Relaxed structures: Si0.75Ge0.25/Si0.3125Ge0.6875 on Si0.25Ge0.75(110)

Each layer is strained to the substrate's lattice, and an alloy is one quasirandom cell.

A superlattice of the two layers (Ge60Si68), relaxed in r2SCAN:
128
Lattice="7.9139 0 0 0 11.192 0 0 0 31.097" pbc="T T T"
Si 5.932 9.82 0.938
Ge 1.981 4.173 0.992
Si 5.933 4.173 1.026
Ge 3.987 5.588 1.007
Ge 7.884 5.582 1.002
Si 1.982 9.822 1.014
Si 0 11.163 1.005
Si 3.956 11.167 0.999
Si 3.962 1.385 2.902
Si 7.909 1.396 2.905
Si 1.981 2.737 2.919
Si 5.932 2.758 2.91
Si 0.023 7.035 2.896
Si 3.933 7.012 2.927
Si 1.98 8.389 2.902
Ge 5.933 8.395 2.889
Si 1.996 4.174 4.805
Si 5.918 4.207 4.78
Ge 0.008 5.59 4.807
Si 3.949 5.561 4.787
Si 1.97 9.802 4.806
Si 5.944 9.833 4.82
Si 3.953 11.149 4.788
Si 0.005 11.18 4.809
Si 0.026 1.378 6.724
Ge 3.93 1.373 6.726
Si 1.956 2.767 6.701
Ge 5.959 2.79 6.723
Ge 3.961 7.031 6.698
Si 7.911 7.05 6.727
Si 1.956 8.418 6.73
Si 5.959 8.428 6.718
Si 5.94 9.825 8.632
Ge 1.97 4.156 8.653
Si 5.943 4.182 8.676
Ge 3.977 5.582 8.672
Ge 7.892 5.613 8.658
Si 1.975 9.798 8.662
Si 0.008 11.185 8.656
Si 3.951 11.156 8.673
Si 3.961 1.383 10.571
Si 7.911 1.396 10.576
Si 1.98 2.738 10.595
Si 5.935 2.764 10.563
Si 0.025 7.033 10.581
Si 3.932 7.009 10.595
Si 1.978 8.389 10.573
Ge 5.936 8.399 10.582
Si 5.917 4.203 12.438
Si 1.998 4.173 12.477
Ge 0.01 5.582 12.487
Si 3.948 5.561 12.457
Si 1.971 9.807 12.472
Si 5.945 9.835 12.515
Si 0.007 11.181 12.482
Si 3.952 11.156 12.467
Si 0.034 1.382 14.395
Ge 3.922 1.382 14.406
Si 1.952 2.784 14.384
Ge 5.963 2.773 14.366
Si 0.005 7.043 14.411
Ge 3.953 7.043 14.358
Si 1.951 8.426 14.396
Si 5.964 8.407 14.394
Si 0.034 0.013 16.334
Ge 1.936 4.213 16.316
Ge 5.978 4.237 16.319
Ge 3.954 5.61 16.33
Si 0.004 5.654 16.312
Si 1.968 9.803 16.332
Si 3.926 11.151 16.336
Ge 5.947 9.812 16.358
Si 0.004 1.369 18.27
Ge 3.954 1.377 18.266
Ge 1.944 2.791 18.317
Ge 5.97 2.769 18.268
Ge 0.005 7.034 18.272
Ge 3.951 7.055 18.291
Si 1.972 8.425 18.256
Si 5.942 8.418 18.327
Ge 1.971 9.778 20.231
Ge 7.882 11.175 20.231
Si 1.974 4.196 20.262
Ge 5.939 4.187 20.254
Ge 0.027 5.598 20.26
Ge 3.929 5.595 20.255
Si 5.943 9.753 20.27
Ge 3.989 11.157 20.262
Ge 1.974 2.81 22.215
Ge 3.98 7.034 22.235
Si 5.943 8.423 22.223
Ge 0.006 1.362 22.256
Ge 3.951 1.37 22.265
Ge 5.94 2.786 22.253
Ge 7.889 7.012 22.258
Ge 1.969 8.43 22.269
Ge 1.946 4.231 24.206
Ge 5.969 4.224 24.219
Ge 3.965 5.616 24.213
Si 7.907 5.624 24.204
Si 1.975 9.826 24.233
Ge 5.938 9.805 24.21
Si 0.025 11.182 24.233
Si 3.931 11.162 24.211
Si 0.002 1.369 26.15
Ge 3.954 1.378 26.146
Ge 0.004 7.035 26.138
Si 1.974 8.424 26.135
Ge 1.945 2.791 26.191
Ge 5.968 2.763 26.167
Ge 3.952 7.057 26.174
Si 5.939 8.413 26.184
Si 1.972 4.197 28.139
Ge 5.941 4.19 28.148
Ge 0.026 5.604 28.131
Ge 3.931 5.594 28.137
Si 5.943 9.749 28.125
Ge 1.97 9.772 28.114
Ge 3.99 11.149 28.131
Ge 7.879 11.174 28.109
Ge 3.96 1.36 30.133
Ge 7.91 1.36 30.134
Ge 1.978 2.792 30.079
Ge 3.989 7.023 30.124
Ge 7.881 7.022 30.122
Si 5.937 8.446 30.096
Ge 5.936 2.803 30.161
Ge 1.975 8.422 30.153
